Relaxed structures: Zn0.9375Cd0.0625S0.25Se0.75/Ge on Ge(110)

Each layer is strained to the substrate's lattice, and an alloy is one quasirandom cell.

Bulk Zn0.9375Cd0.0625S0.25Se0.75, strained in its (110) plane (1 Cd, 4 S, 12 Se and 15 Zn atoms), relaxed in r2SCAN+rVV10:
32
Lattice="7.9903 0 0 0 11.3 0 0 0 7.8854" pbc="T T T"
Se 1.99 4.263 1.018
Se 6.006 4.26 1.018
S 1.994 9.9 1.02
Se 5.99 9.914 1.016
Zn 3.925 11.218 1.001
Zn 0.002 5.702 1.052
Zn 3.999 5.687 1.059
Zn 0.063 11.278 1.051
S 0.012 7.194 2.842
S 0.011 1.393 2.941
Se 3.986 1.381 2.933
Zn 1.948 2.737 2.934
Zn 6.045 2.723 2.929
S 3.986 7.093 2.946
Zn 2.017 8.449 2.88
Zn 5.974 8.398 2.93
Zn 0.009 0.029 4.859
Se 2.091 4.161 4.903
Se 5.893 4.157 4.904
Cd 0.001 5.705 4.872
Zn 3.984 5.702 4.851
Se 1.989 9.872 4.897
Se 6.006 9.88 4.891
Zn 3.993 11.273 4.915
Se 0.01 1.394 6.913
Se 3.985 1.369 6.925
Zn 2.013 2.817 6.927
Zn 5.979 2.799 6.934
Se 3.983 7.082 6.906
Zn 5.973 8.519 6.914
Se 0.011 7.183 7.01
Zn 2.016 8.568 6.976

A superlattice of the two layers (2 Cd, 64 Ge, 8 S, 24 Se and 30 Zn atoms), relaxed in r2SCAN:
128
Lattice="7.9903 0 0 0 11.3 0 0 0 31.7514" pbc="T T T"
Zn 0.002 5.667 0.945
Zn 3.913 11.181 0.873
Se 1.992 4.157 1.036
Se 6.005 4.154 1.048
Zn 4 5.659 1.006
S 1.993 9.765 0.992
Se 5.996 9.802 1
Zn 0.08 11.249 0.981
S 0.01 7.049 2.84
Se 3.985 1.2 2.933
Zn 6.037 2.539 2.921
Zn 1.953 2.556 2.922
Zn 5.971 8.242 2.915
Zn 2.019 8.292 2.865
S 0.01 1.235 2.975
S 3.985 6.95 2.985
Se 2.09 4.011 4.87
Se 5.889 4.006 4.872
Zn 3.982 5.549 4.86
Cd 7.987 5.552 4.863
Se 1.987 9.723 4.873
Se 6.004 9.73 4.868
Zn 3.989 11.118 4.921
Zn 0.008 11.174 4.874
Se 0.008 1.249 6.909
Se 3.983 1.221 6.92
Zn 5.976 2.65 6.9
Zn 2.012 2.667 6.895
Se 3.983 6.929 6.903
Zn 2.017 8.411 6.943
Zn 5.97 8.364 6.888
Se 0.01 7.031 6.999
Se 1.99 4.108 8.872
Se 6.007 4.104 8.868
Zn 0.003 5.547 8.923
Zn 4.001 5.528 8.928
S 1.991 9.748 8.864
Se 5.986 9.762 8.873
Zn 0.06 11.123 8.917
Zn 3.919 11.069 8.878
S 0.01 7.035 10.718
Zn 2.013 8.296 10.714
S 0.01 1.234 10.808
Se 3.984 1.218 10.824
Zn 1.946 2.58 10.784
Zn 6.044 2.559 10.767
S 3.982 6.943 10.806
Zn 5.972 8.244 10.78
Se 2.084 4.003 12.741
Se 5.892 4 12.722
Zn 3.983 5.52 12.681
Se 1.982 9.707 12.718
Se 6.009 9.708 12.743
Zn 0.003 11.154 12.714
Cd 7.984 5.543 12.752
Zn 3.994 11.087 12.8
Se 7.988 1.316 14.729
Se 3.995 6.963 14.72
Se 3.995 1.284 14.781
Zn 2.012 2.783 14.864
Zn 5.976 2.788 14.852
Se 7.989 7.076 14.888
Zn 2.033 8.491 14.854
Zn 5.956 8.492 14.872
Ge 1.996 4.288 16.722
Ge 5.994 4.288 16.718
Ge 2.011 9.954 16.739
Ge 5.978 9.956 16.749
Ge 0 0.035 16.874
Ge 3.994 0.049 16.927
Ge 0 5.681 16.92
Ge 3.995 5.684 16.868
Ge 0.001 1.595 18.772
Ge 3.995 1.612 18.8
Ge 1.994 3.012 18.8
Ge 5.997 3.012 18.799
Ge 0 7.234 18.807
Ge 3.996 7.24 18.771
Ge 1.994 8.648 18.798
Ge 5.997 8.648 18.803
Ge 0.001 0.157 20.766
Ge 3.996 0.157 20.773
Ge 1.996 4.398 20.805
Ge 5.996 4.398 20.806
Ge 0.001 5.809 20.793
Ge 3.996 5.807 20.769
Ge 1.999 10.044 20.8
Ge 5.994 10.045 20.8
Ge 0.002 1.57 22.768
Ge 3.996 1.57 22.769
Ge 2 2.982 22.794
Ge 5.994 2.981 22.797
Ge 0.002 7.229 22.778
Ge 3.996 7.224 22.769
Ge 2 8.638 22.8
Ge 5.994 8.636 22.794
Ge 0.002 0.158 24.768
Ge 3.997 0.157 24.761
Ge 1.999 4.398 24.786
Ge 5.996 4.399 24.79
Ge 0.003 5.81 24.763
Ge 3.997 5.809 24.767
Ge 2 10.046 24.8
Ge 5.994 10.047 24.788
Ge 3.999 1.576 26.744
Ge 0.001 1.572 26.763
Ge 2 2.981 26.78
Ge 5.995 2.987 26.789
Ge -0.001 7.218 26.755
Ge 4 7.216 26.769
Ge 2 8.626 26.8
Ge 5.995 8.632 26.782
Ge 3.998 0.188 28.741
Ge 0.002 0.179 28.768
Ge 2 4.418 28.766
Ge 5.995 4.408 28.791
Ge 0.004 5.824 28.751
Ge 3.995 5.827 28.78
Ge 2.004 10.074 28.784
Ge 5.992 10.071 28.766
Ge 5.996 8.507 30.647
Ge 5.997 2.843 30.687
Ge 1.997 2.869 30.659
Ge 1.998 8.537 30.701
Ge 3.982 1.455 30.821
Ge 0.006 7.122 30.807
Ge 0.017 1.451 30.853
Ge 3.994 7.122 30.853
